V8TeSe3 (I4mm)

V8TeSe3 was modelled from V2Se (P4/nmm; itself a constructed crystal) by replacing 25% of the Se by Te in an ordered pattern.

The DFT code relaxed the cell in r2SCAN+D3(BJ), with the DFT code's soft PAW datasets, plane waves to 500 eV, Gaussian smearing of 0.1 eV. That geometry also served for the hybrid HSEsol. A copy was also relaxed with the hybrid HSE06+D3(BJ) and rVV10.

Computing times, on virtual CPUs of a shared AMD EPYC server
Method | k-points | One run
r2SCAN+D3(BJ) | 7×7×7 | 2 min on 1 CPU
rVV10 | 7×7×7 | 81 s on 1 CPU
HSEsol | 7×7×7 | 63 s on 16 CPUs
HSE06+D3(BJ) | 7×7×7 | 66 s on 12 CPUs
One run is the wall time to compute the 12-atom cell from scratch, at fixed geometry with those k-points, plus any analysis of its bands, orbitals and charges, which differs between methods.

HSE06+D3(BJ): In tests on layered crystals, this functional made a layer's own lattice about 1% too small, and put the layers about 3% too close. HSE06+D3(BJ) tends to make a metal's bands too wide and its moments too large, so a GGA is often nearer to measurement. HSEsol tends to make a metal's bands too wide and its moments too large, so a GGA is often nearer to measurement. HSEsol is HSE06's screened hybrid on PBEsol in place of PBE. The density of states is a broadened average over interpolated bands, and can be 20% or more from the value at the Fermi level itself.

The crystal is tetragonal, I4mm (No. 107), with a = 4.452 Å, c = 19.666 Å. Its sites are V 2a (0, 0, 0.7855), 2a (0, 0, 0.2822), 4b (0, 1/2, 0.2145), 2a (0, 0, 0.1413), 2a (0, 0, 0.6410), 4b (0, 1/2, 0.3554); Te 2a (0, 0, 0.9341); Se 2a (0, 0, 0.4124), 4b (0, 1/2, 0.0818).

At 0 K, r2SCAN+D3(BJ) finds no imaginary vibration at the zone centre. Its r2SCAN+D3(BJ) energy of mixing from V2Se and V2Te in the P4/nmm structure is +4 meV/atom.

Property | Method and value
Formation energy (eV/atom) | r2SCAN+D3(BJ) gives −0.431, HSE06+D3(BJ) gives −0.462, rVV10 gives −0.317
Volume per atom (Å³) | r2SCAN+D3(BJ) gives 16.24, HSE06+D3(BJ) gives 14.87, rVV10 gives 17.15
Bulk modulus (GPa) | rVV10 gives 70
Density of states within 0.4 eV of E_F (states/eV per atom) | r2SCAN+D3(BJ) gives 0.76, HSE06+D3(BJ) gives 0.53, rVV10 gives 0.86, HSEsol gives 0.58
Shear modulus (GPa) | rVV10 gives 31

It has no band gap in r2SCAN+D3(BJ), and the states at the Fermi level are mainly V d. It has none in HSEsol or HSE06+D3(BJ) either.